Relaxed structures: P42/mnm SnO2(110) on Pm-3m LaAlO3(110)

3 cells of SnO2(110) on 3 of LaAlO3(110), with [1-10] along [1-11]; the film is strained by −2.7% and −3.8% in the plane and +1.6% along its normal. The learned potential PET-MAD placed the film on the substrate, for up to three pairs of terminations. DFT then relaxed up to 6 Å on each side of the interface, with the rest of the substrate held and the rest of the film rigid, and the same atoms of each slab alone.

The interface (21 Al, 21 La, 135 O and 36 Sn atoms), relaxed in r2SCAN+rVV10:
213
Lattice="3.7748 5.3384 0 -7.5497 5.3384 0 0 0 53.76" pbc="T T F"
O -5.662 4.324 7.446
O -1.887 4.324 7.446
O 1.888 4.324 7.446
O 0.001 2.528 8.346
O -3.774 7.867 8.346
O 0.001 7.867 8.346
La -3.774 5.275 8.41
La 0.001 5.275 8.41
La -3.774 10.614 8.41
Al -1.886 2.825 8.52
Al 1.889 2.824 8.52
Al -1.886 8.163 8.52
O -5.661 6.617 9.654
O -1.886 6.617 9.654
O 1.889 6.617 9.654
O -1.887 3.895 9.972
O 1.887 3.895 9.972
O -1.887 9.234 9.972
O 0 0.019 11.13
Al -5.661 5.342 11.129
Al -1.886 5.342 11.129
Al 1.888 5.342 11.129
O -3.774 5.357 11.13
O 0 5.357 11.13
La -0.002 2.647 11.155
La -3.777 7.986 11.155
La -0.002 7.985 11.155
O -1.887 1.38 12.424
O -5.662 6.718 12.424
O -1.887 6.718 12.424
O -5.66 4.064 12.538
O -1.885 4.064 12.538
O 1.889 4.064 12.538
La 0 0 13.806
O -3.775 2.669 13.806
Al -1.887 2.669 13.806
O 0 2.669 13.806
Al 1.887 2.669 13.806
La -3.775 5.338 13.806
La 0 5.338 13.806
O -3.775 8.008 13.806
Al -1.887 8.008 13.806
O -1.887 1.335 15.14
O -5.662 4.004 15.14
O -1.887 4.004 15.14
O 1.887 4.004 15.14
O -5.662 6.673 15.14
O -1.887 6.673 15.14
O 0 0 16.475
La -3.775 2.669 16.475
La 0 2.669 16.475
Al -5.662 5.338 16.475
O -3.775 5.338 16.475
Al -1.887 5.338 16.475
O 0 5.338 16.475
Al 1.887 5.338 16.475
La -3.775 8.008 16.475
O -1.887 1.335 17.81
O -5.662 4.004 17.81
O -1.887 4.004 17.81
O 1.887 4.004 17.81
O -5.662 6.673 17.81
O -1.887 6.673 17.81
La 0 0 19.144
O -3.775 2.669 19.144
Al -1.887 2.669 19.144
O 0 2.669 19.144
Al 1.887 2.669 19.144
La -3.775 5.338 19.144
La 0 5.338 19.144
O -3.775 8.008 19.144
Al -1.887 8.008 19.144
O -5.658 4.03 20.437
O -1.873 4.058 20.413
O -1.881 1.373 20.542
O 1.876 4.016 20.504
O -5.686 6.696 20.493
O -1.875 6.719 20.533
O -3.785 5.35 21.739
Al -5.665 5.325 21.777
Al -1.905 5.336 21.786
O 0.007 5.379 21.836
La -0.003 7.996 21.76
O -3.77 10.655 21.815
La 0.052 2.67 21.853
Al 1.909 5.349 21.86
La -3.854 7.989 21.876
O -1.943 3.93 22.985
O -1.865 9.28 23.073
O 1.886 4.02 23.207
O -5.665 6.623 23.177
O -1.771 1.288 23.302
O -1.953 6.552 23.298
Al -1.908 2.802 24.388
La -3.834 5.247 24.431
La -0.014 5.306 24.439
O 0.003 7.763 24.411
O -3.8 7.95 24.426
Al -1.933 8.039 24.387
O -0.005 2.756 24.465
La -7.397 5.49 24.462
Al 1.999 3.014 24.803
O -2.068 4.149 25.554
O 2.325 4.65 25.798
O -1.826 9.153 25.752
O 1.511 2.25 26.436
O -3.601 6.051 26.55
O -0.229 5.063 26.758
O -1.138 1.655 27.391
Sn -2.295 4.97 27.62
O -3.474 3.291 27.669
Sn 0.237 3.266 27.777
O -6.136 5.304 27.769
Sn -1.717 8.735 27.78
Sn 3.215 5.059 27.89
O -3.731 8.497 27.941
Sn 0.62 6.639 28.004
Sn -4.813 6.82 27.951
O -1.396 6.78 28.035
O 1.387 4.814 28.53
O -1.162 4.035 29.062
O 1.323 2.269 29.175
O -3.639 5.737 29.167
O 3.443 5.257 29.94
O -1.645 8.755 29.892
O 0.865 6.974 29.956
O -1.57 6.145 31.148
O -4.104 7.936 31.11
Sn -1.076 4.202 31.21
O 0.922 4.365 31.225
Sn -3.574 5.985 31.216
Sn -2.941 9.57 31.234
O -0.554 2.289 31.299
Sn 1.438 2.424 31.253
O -3.05 4.061 31.334
O -5.56 5.851 31.336
Sn 2.081 5.99 31.267
Sn -0.447 7.798 31.257
O 3.331 5.099 32.584
O 0.814 6.879 32.584
O -1.702 8.658 32.584
O 1.443 2.429 33.307
O -1.074 4.209 33.307
O -3.591 5.988 33.307
O -0.965 1.696 34.652
Sn 0.185 3.321 34.653
O -3.482 3.476 34.652
O 1.336 4.943 34.65
Sn -2.331 5.1 34.653
Sn 3.331 5.099 34.653
O -5.999 5.255 34.652
O -1.18 6.723 34.65
Sn -4.848 6.88 34.653
Sn 0.815 6.879 34.653
O -3.697 8.502 34.65
Sn -1.702 8.658 34.653
O 1.443 2.43 35.998
O -1.073 4.21 35.998
O -3.59 5.989 35.998
O 3.33 5.098 36.721
O 0.813 6.878 36.721
O -1.703 8.657 36.721
O -0.551 2.274 38.065
Sn 1.444 2.43 38.068
O -3.067 4.054 38.065
Sn -1.073 4.21 38.068
O 0.922 4.366 38.067
O -5.584 5.833 38.065
Sn -3.589 5.989 38.068
Sn 2.073 5.99 38.068
O -1.595 6.145 38.067
Sn -0.444 7.769 38.068
O -4.111 7.925 38.067
Sn -2.96 9.549 38.068
O 3.331 5.099 39.413
O 0.814 6.879 39.413
O -1.702 8.658 39.413
O 1.443 2.429 40.136
O -1.074 4.209 40.136
O -3.591 5.988 40.136
Sn 0.193 3.332 41.426
O 1.339 4.952 41.391
Sn -2.324 5.111 41.426
O -1.178 6.732 41.391
Sn -4.84 6.891 41.426
O -3.695 8.511 41.391
Sn 3.326 5.094 41.543
Sn 0.81 6.873 41.543
Sn -1.707 8.653 41.543
O -0.955 1.709 41.569
O -3.471 3.488 41.569
O -5.988 5.268 41.569
O 1.509 2.523 42.768
O -1.008 4.302 42.768
O -3.524 6.082 42.768
O 3.224 4.947 43.603
O 0.707 6.727 43.603
O -1.809 8.506 43.603
O -0.545 2.289 44.782
Sn 1.443 2.431 44.755
O -3.061 4.068 44.782
Sn -1.073 4.211 44.755
O -5.578 5.848 44.782
Sn -3.59 5.99 44.755
Sn 2.057 5.968 45.076
Sn -0.459 7.748 45.076
Sn -2.976 9.527 45.076
O 0.861 4.277 45.291
O -1.656 6.056 45.291
O -4.172 7.836 45.291
O 3.41 5.212 46.274
O 0.893 6.991 46.274
O -1.623 8.771 46.274

The strained slab of P42/mnm SnO2(110) alone (72 O and 36 Sn atoms), relaxed in r2SCAN+rVV10:
108
Lattice="3.7748 5.3384 0 -7.5497 5.3384 0 0 0 33.6" pbc="T T F"
O 1.704 2.634 6.884
O -0.812 4.413 6.885
O -3.329 6.193 6.885
O -0.862 1.674 7.867
O -3.378 3.454 7.867
O -5.895 5.233 7.867
Sn 0.336 3.367 8.08
Sn -2.181 5.147 8.08
Sn -4.698 6.926 8.08
O 1.507 5.024 8.407
Sn 3.494 5.165 8.407
O -1.01 6.804 8.407
Sn 0.977 6.944 8.407
O -3.526 8.583 8.407
Sn -1.539 8.724 8.407
O 1.494 2.336 9.556
O -1.022 4.115 9.555
O -3.54 5.895 9.555
O 3.565 5.265 10.389
O 1.048 7.044 10.389
O -1.468 8.824 10.389
Sn 1.603 2.49 11.611
Sn -0.914 4.27 11.611
O 1.099 4.447 11.592
Sn -3.43 6.049 11.611
O -1.418 6.226 11.592
O -3.934 8.006 11.592
Sn 2.245 6.068 11.735
Sn -0.271 7.848 11.735
Sn -2.788 9.627 11.735
O -0.385 2.348 11.77
O -2.902 4.128 11.771
O -5.418 5.907 11.77
O 3.494 5.166 13.024
O 0.978 6.945 13.024
O -1.539 8.725 13.024
O 1.606 2.496 13.747
O -0.91 4.275 13.747
O -3.427 6.055 13.747
O -0.802 1.763 15.093
Sn 0.349 3.387 15.094
O -3.318 3.542 15.093
O 1.5 5.01 15.091
Sn -2.168 5.167 15.094
Sn 3.495 5.166 15.094
O -5.835 5.322 15.093
O -1.016 6.79 15.091
Sn -4.684 6.946 15.094
Sn 0.978 6.945 15.094
O -3.533 8.569 15.091
Sn -1.538 8.725 15.094
O 1.607 2.496 16.439
O -0.91 4.276 16.439
O -3.426 6.056 16.439
O 3.494 5.165 17.162
O 0.977 6.944 17.162
O -1.54 8.724 17.162
O -0.387 2.341 18.506
Sn 1.607 2.497 18.508
O -2.904 4.12 18.506
Sn -0.909 4.276 18.508
O 1.086 4.432 18.508
O -5.42 5.9 18.506
Sn -3.426 6.056 18.508
Sn 2.236 6.056 18.508
O -1.431 6.212 18.508
Sn -0.28 7.836 18.508
O -3.947 7.991 18.508
Sn -2.797 9.615 18.508
O 3.494 5.166 19.853
O 0.978 6.945 19.853
O -1.539 8.725 19.853
O 1.606 2.496 20.576
O -0.91 4.275 20.576
O -3.427 6.055 20.576
O 1.502 5.019 21.832
O -1.014 6.798 21.832
O -3.531 8.578 21.832
Sn 0.357 3.398 21.866
Sn -2.16 5.178 21.866
Sn -4.676 6.957 21.866
O -0.791 1.775 22.01
O -3.308 3.555 22.01
Sn 3.49 5.16 21.984
O -5.824 5.334 22.01
Sn 0.974 6.94 21.984
Sn -1.543 8.719 21.984
O 1.673 2.589 23.208
O -0.844 4.369 23.208
O -3.361 6.148 23.208
O 3.388 5.014 24.044
O 0.871 6.793 24.044
O -1.645 8.573 24.044
O -0.381 2.356 25.223
Sn 1.607 2.498 25.196
O -2.898 4.135 25.223
Sn -0.91 4.277 25.196
O -5.414 5.915 25.223
Sn -3.426 6.057 25.196
Sn 2.221 6.035 25.516
Sn -0.295 7.814 25.516
Sn -2.812 9.594 25.516
O 1.025 4.343 25.732
O -1.492 6.123 25.732
O -4.008 7.902 25.732
O 3.573 5.278 26.714
O 1.057 7.058 26.714
O -1.46 8.837 26.714
